Relaxed structures: amorphous Fe82B10C8

A learned potential made each cell by melting and quenching, and DFT then relaxed it at 0 K.

A cell of the glass, with its volume free (10 B, 8 C and 82 Fe atoms), relaxed in r2SCAN:
100
Lattice="10.2455 0 0 0 10.2455 0 0 0 10.2455" pbc="T T T"
Fe 1.723 3.527 0.146
Fe 3.226 7.395 0.102
B 6.078 2.609 0.424
Fe 4.021 3.103 0.438
Fe 2.916 0.908 0.53
Fe 5.703 4.761 0.531
Fe 1.273 5.944 0.507
C 4.936 8.228 0.508
Fe 1.216 8.995 0.466
Fe 9.541 7.518 0.567
Fe 7.674 6.077 0.774
Fe 9.074 9.982 0.799
Fe 9.694 2.181 0.999
Fe 9.545 4.594 0.951
Fe 6.564 9.112 1.105
C 1.488 2.115 1.347
Fe 5.108 0.875 1.571
Fe 5.263 6.833 1.746
Fe 3.592 9.126 1.693
Fe 7.473 1.504 1.756
Fe 3.176 5.175 1.833
B 5.408 2.893 2.003
Fe 7.39 3.801 1.969
Fe 1.009 0.553 2.319
Fe 1.809 7.558 2.304
Fe 1.161 3.899 2.515
C 6.679 5.685 2.466
Fe 3.158 2.508 2.562
Fe 10.05 6.091 2.747
Fe 7.707 7.687 2.72
Fe 9.935 8.756 2.9
Fe 5.153 4.56 3.163
Fe 9.382 3.008 3.305
Fe 5.272 8.772 3.362
B 1.806 5.632 3.536
Fe 7.205 10.17 3.49
Fe 3.441 0.331 3.593
C 3.119 8.58 3.605
Fe 3.585 6.681 3.679
Fe 5.312 2.157 3.928
Fe 7.98 5.037 3.886
Fe 6.018 6.51 4.193
C 8.537 8.96 4.245
Fe 9.445 0.665 4.337
Fe 1.237 1.999 4.457
Fe 3.097 4.167 4.452
Fe 1.504 9.676 4.519
Fe 1.122 7.351 4.581
B 3.296 2.108 4.679
Fe 7.574 2.306 4.672
Fe 8.961 7.036 4.778
Fe 0.371 4.722 4.874
B 4.476 5.66 5.25
Fe 6.961 8.406 5.255
Fe 5.33 0.107 5.435
Fe 6.081 4.132 5.52
Fe 4.067 8.22 5.459
C 7.34 6.348 5.572
Fe 9.754 8.972 5.85
C 6.131 1.855 5.908
Fe 2.473 6.056 5.948
Fe 9.497 2.608 6.142
Fe 2.947 0.631 6.198
Fe 4.368 2.621 6.286
Fe 8.397 4.945 6.34
Fe 1.839 3.232 6.432
Fe 7.83 0.151 6.63
Fe 5.827 6.38 6.725
Fe 1.855 8.544 6.71
Fe 0.133 6.605 6.765
Fe 0.642 0.75 6.919
B 0.03 4.434 7.068
Fe 3.985 4.731 7.129
Fe 7.204 2.675 7.295
Fe 8.096 7.437 7.279
B 4.005 9.417 7.265
Fe 5.933 8.761 7.417
Fe 5.257 0.944 7.681
Fe 3.778 7.341 7.909
B 8.823 3.738 7.96
Fe 1.749 4.988 8.153
Fe 2.873 2.194 8.441
Fe 10.012 9.096 8.446
Fe 0.378 2.985 8.541
Fe 7.175 5.161 8.473
C 5.228 5.446 8.485
Fe 8.942 1.258 8.576
Fe 2.434 9.807 8.628
Fe 5.39 3.313 8.695
Fe 1.415 7.318 8.78
Fe 9.595 5.567 8.901
Fe 7.67 9.052 9.178
B 8.047 6.986 9.254
Fe 5.865 7.119 9.403
Fe 4.72 9.598 9.474
Fe 6.793 0.977 9.614
Fe 3.609 5.211 9.555
Fe 0.816 0.944 9.725
B 4.711 1.464 9.673
Fe 7.931 3.322 9.834

A cell of the glass, with its volume free (10 B, 8 C and 82 Fe atoms), relaxed in r2SCAN:
100
Lattice="10.2304 0 0 0 10.2304 0 0 0 10.2304" pbc="T T T"
Fe 0.585 5.094 0.132
Fe 6.936 9.928 0.055
Fe 0.758 2.742 0.267
C 1.756 8.987 0.502
Fe 7.09 3.879 0.589
Fe 2.88 4.715 0.671
B 5.331 2.793 0.813
Fe 2.004 7.069 0.986
Fe 8.02 8.047 1.123
Fe 2.252 0.741 1.248
Fe 9.662 1.037 1.349
Fe 4.969 0.577 1.36
C 2.209 2.803 1.354
Fe 7.277 1.507 1.456
Fe 5.127 5.098 1.532
Fe 5.429 7.845 1.462
Fe 9.821 6.385 1.809
Fe 0.348 9.059 1.929
Fe 9.111 3.778 2.017
Fe 3.035 8.928 2.203
B 6.5 9.563 2.176
Fe 3.785 2.961 2.266
Fe 7.327 5.719 2.452
Fe 1.371 4.686 2.605
Fe 6.172 3 2.793
Fe 3.656 6.65 2.759
Fe 8.405 9.806 2.815
Fe 1.094 2.121 2.901
C 3.381 4.734 2.987
B 9.132 7.829 3.009
C 10.075 0.495 3.297
Fe 3.717 0.94 3.428
B 5.641 6.723 3.396
Fe 1.117 7.246 3.382
Fe 8.613 1.876 3.644
Fe 4.961 8.843 3.68
Fe 1.651 10.005 3.772
Fe 6.351 0.67 3.898
Fe 7.254 8.076 3.936
Fe 5.041 4.731 4.039
Fe 9.157 6.062 4.214
Fe 2.643 3.279 4.49
Fe 10.062 3.719 4.461
Fe 7.538 3.804 4.535
C 0.764 5.5 4.489
Fe 2.641 5.696 4.677
Fe 9.925 8.843 4.664
Fe 2.745 8.186 4.838
B 2.302 1.245 4.999
Fe 4.83 2.525 4.996
Fe 0.222 1.296 5.14
Fe 6.851 6.002 5.11
Fe 4.698 6.802 5.393
Fe 8.15 0.025 5.538
C 4.473 8.69 5.565
Fe 4.065 0.313 5.858
Fe 0.69 7.021 5.942
C 9.963 10.047 6.244
B 10.218 2.982 6.34
Fe 1.204 4.671 6.344
Fe 6.253 1.295 6.442
Fe 3.904 4.526 6.436
Fe 8.38 7.435 6.416
Fe 6.264 8.845 6.376
Fe 1.662 9.739 6.393
Fe 8.739 4.925 6.482
Fe 2.025 2.372 6.689
Fe 6.202 3.844 6.689
Fe 8.26 2.421 6.786
Fe 2.76 6.397 7.31
Fe 3.895 8.497 7.422
Fe 6.1 6.249 7.549
Fe 10.155 1.177 7.642
Fe 4.261 2.396 7.57
Fe 9.949 8.84 7.712
Fe 7.643 10.224 7.991
C 8.146 6.092 8.092
Fe 0.035 6.219 8.148
Fe 5.086 0.229 8.338
Fe 2.697 0.5 8.272
Fe 10.221 3.565 8.279
Fe 2.396 4.201 8.545
Fe 7.711 4.207 8.538
B 1.573 2.166 8.746
Fe 1.903 8.186 8.711
Fe 8.045 7.874 8.832
Fe 5.735 8.298 9.012
Fe 6.261 2.105 9.142
Fe 4.999 4.295 9.1
B 1.966 6.14 9.29
Fe 8.662 1.769 9.517
Fe 4.025 6.581 9.571
B 9.021 9.675 9.618
Fe 0.767 0.112 9.67
Fe 3.542 2.227 9.999
Fe 3.669 9.259 10.046
B 9.127 3.729 10.108
Fe 8.655 5.765 10.118
Fe 6.404 6.216 10.078
Fe 10.202 7.851 10.067

A cell of the glass, with its volume free (10 B, 8 C and 82 Fe atoms), relaxed in r2SCAN:
100
Lattice="10.24 0 0 0 10.24 0 0 0 10.24" pbc="T T T"
Fe 9.537 5.26 0.031
B 4.611 1.395 0.164
Fe 1.352 1.085 0.439
Fe 9.669 2.77 0.351
Fe 4.089 3.514 0.594
B 7.791 1.738 0.68
Fe 1.622 3.766 0.797
Fe 7.488 3.981 0.8
Fe 1.132 8.977 0.786
Fe 3.641 5.976 0.876
Fe 7.556 8.741 1.072
Fe 1.295 6.313 1.288
Fe 9.439 0.562 1.589
Fe 5.942 2.189 1.563
C 9.685 6.381 1.557
C 2.568 10.055 1.63
Fe 3.322 8.16 1.809
Fe 5.242 9.905 1.758
Fe 3.254 1.748 1.935
Fe 5.595 4.953 1.885
Fe 5.73 7.341 2.05
Fe 7.911 6.331 2.232
Fe 9.872 4.611 2.549
Fe 0.822 2.393 2.556
Fe 8.464 2.659 2.603
Fe 9.877 7.991 2.554
Fe 7.385 0.528 2.718
C 2.577 6.427 2.671
Fe 2.493 4.254 2.902
Fe 1.023 10.107 2.91
C 6.425 2.334 3.334
B 9.138 9.797 3.441
Fe 3.361 10.179 3.478
Fe 4.639 3.159 3.621
Fe 7.124 4.386 3.597
Fe 4.192 5.975 3.586
Fe 7.517 8.466 3.675
Fe 2.439 8.03 4.035
Fe 4.988 8.508 3.989
Fe 5.527 0.708 4.236
Fe 9.715 1.384 4.256
Fe 1.324 6.05 4.341
Fe 2.287 1.789 4.626
B 8.845 3.677 4.552
Fe 9.017 6.095 4.567
Fe 6.399 6.536 4.643
Fe 0.608 3.678 4.68
B 1.734 9.776 4.806
Fe 7.316 2.312 4.944
Fe 10.14 8.679 4.868
Fe 2.969 4.322 5.297
Fe 8.213 10.228 5.442
Fe 5.319 4.57 5.658
Fe 4.152 7.155 5.694
Fe 4.393 2.032 5.889
C 6.293 0.845 6.019
Fe 3.398 9.873 5.989
Fe 7.92 7.755 6.132
Fe 0.747 0.504 6.242
Fe 7.765 4.702 6.201
Fe 5.852 9.075 6.244
B 9.994 7.126 6.295
Fe 1.778 8.002 6.388
Fe 9.199 2.583 6.539
Fe 0.58 5.223 6.498
Fe 1.73 3.083 6.942
Fe 6.495 2.517 7.084
B 2.698 1.275 7.179
Fe 3.063 5.876 7.238
C 9.218 0.653 7.443
Fe 5.983 6.438 7.505
Fe 9.671 8.913 7.486
B 6.032 4.365 7.636
Fe 7.296 0.239 7.651
Fe 4.103 3.594 7.697
Fe 8.687 6.362 7.943
Fe 4.118 8.349 7.873
Fe 4.633 0.736 8.118
Fe 0.532 1.491 8.345
Fe 0.715 6.71 8.315
Fe 2.053 9.835 8.332
Fe 10.126 4.019 8.412
C 5.745 9.358 8.441
Fe 7.76 4.305 8.655
Fe 7.389 8.347 8.715
Fe 8.286 1.985 8.845
B 4.048 6.501 8.985
B 0.625 8.598 9.117
Fe 2.947 2.128 9.203
Fe 2.34 4.869 9.159
Fe 5.959 2.637 9.393
C 1.175 2.915 9.4
Fe 5.3 5.034 9.435
Fe 2.5 7.604 9.6
Fe 9.295 10.089 9.563
Fe 6.476 0.275 10.009
Fe 5.191 7.976 10.014
Fe 7.145 6.381 10.125
Fe 9.393 7.627 10.18
Fe 3.576 9.915 10.179

A cell of the glass, with its volume free (10 B, 8 C and 82 Fe atoms), relaxed in r2SCAN:
100
Lattice="10.2474 0 0 0 10.2474 0 0 0 10.2474" pbc="T T T"
Fe 0.98 8.957 0.018
Fe 7.036 3.601 0.134
C 1.569 1.981 0.295
Fe 3.519 9.56 0.368
Fe 2.675 7.177 0.465
B 8.873 2.768 0.679
Fe 7.569 1.057 0.807
C 6.019 6.86 0.756
Fe 8.947 5.095 0.898
Fe 3.357 2.147 1.015
Fe 2.578 4.72 1.005
Fe 7.189 8.412 0.962
Fe 0.615 3.368 1.313
Fe 4.901 5.39 1.34
Fe 1.588 0.569 1.655
Fe 9.496 9.433 1.658
Fe 5.541 0.059 1.786
Fe 5.584 2.686 1.828
Fe 0.765 6.224 1.902
Fe 4.729 7.935 1.873
Fe 7.105 5.949 2.136
C 7.595 9.995 2.301
Fe 9.465 1.589 2.401
B 3.524 9.983 2.37
Fe 7.761 3.353 2.481
Fe 2.016 8.51 2.495
Fe 9.069 7.271 2.732
Fe 3.056 6.287 2.822
Fe 3.708 3.87 2.955
B 5.863 4.427 2.973
B 1.666 4.598 3.127
Fe 9.778 4.553 3.224
Fe 4.062 1.511 3.336
B 0.501 0.105 3.35
Fe 6.844 8.46 3.384
Fe 1.454 2.317 3.452
Fe 6.665 1.144 3.626
Fe 5.327 6.243 4.039
B 7.589 6.572 4.042
Fe 4.762 9.386 4.022
Fe 8.728 10.024 3.962
Fe 0.243 8.472 4.288
Fe 2.46 10.231 4.276
Fe 1.156 6.343 4.409
Fe 7.35 4.578 4.565
Fe 9.135 2.32 4.666
B 8.455 8.038 4.681
Fe 5.196 3.474 4.772
Fe 3.315 7.716 4.841
Fe 3.147 5.028 4.935
C 9.237 4.186 5.067
C 7.905 0.955 5.166
Fe 0.915 3.817 5.26
C 5.271 7.948 5.291
Fe 9.149 6.057 5.359
Fe 0.515 0.623 5.509
Fe 4.806 0.945 5.616
Fe 2.864 2.416 5.551
Fe 6.874 9.621 5.692
Fe 6.933 7.221 5.836
Fe 6.908 2.279 6.085
Fe 1.534 8.619 6.218
B 0.333 6.872 6.466
C 4.926 2.663 6.563
Fe 9.188 8.52 6.591
Fe 2.341 6.437 6.658
Fe 2.755 0.254 6.849
Fe 8.789 3.652 6.836
Fe 4.673 6.621 6.801
Fe 8.774 0.706 6.913
Fe 6.755 5.198 6.927
Fe 4.911 8.969 7.009
Fe 3.828 4.261 7.111
Fe 0.826 2.208 7.404
Fe 0.803 4.863 7.493
Fe 6.296 0.587 7.826
Fe 8.894 6.178 7.892
Fe 3.825 2.054 8.024
Fe 0.551 9.951 7.999
Fe 6.052 3.337 8.086
Fe 7.085 7.989 8.127
B 5.103 5.351 8.379
Fe 0.709 7.477 8.391
Fe 2.933 8.492 8.425
C 7.829 4.266 8.522
B 4.177 0.079 8.58
Fe 8.034 2.046 8.771
Fe 3.016 5.727 8.836
Fe 1.96 3.389 9.247
Fe 9.62 3.735 9.22
Fe 8.601 9.615 9.222
Fe 2.256 0.751 9.265
Fe 4.885 7.227 9.431
Fe 6.875 5.8 9.542
Fe 5.73 9.405 9.635
Fe 4.438 3.875 9.782
Fe 0.753 5.61 9.83
Fe 5.401 1.541 9.852
Fe 10.085 1.2 10.04
Fe 9.115 7.37 10.213
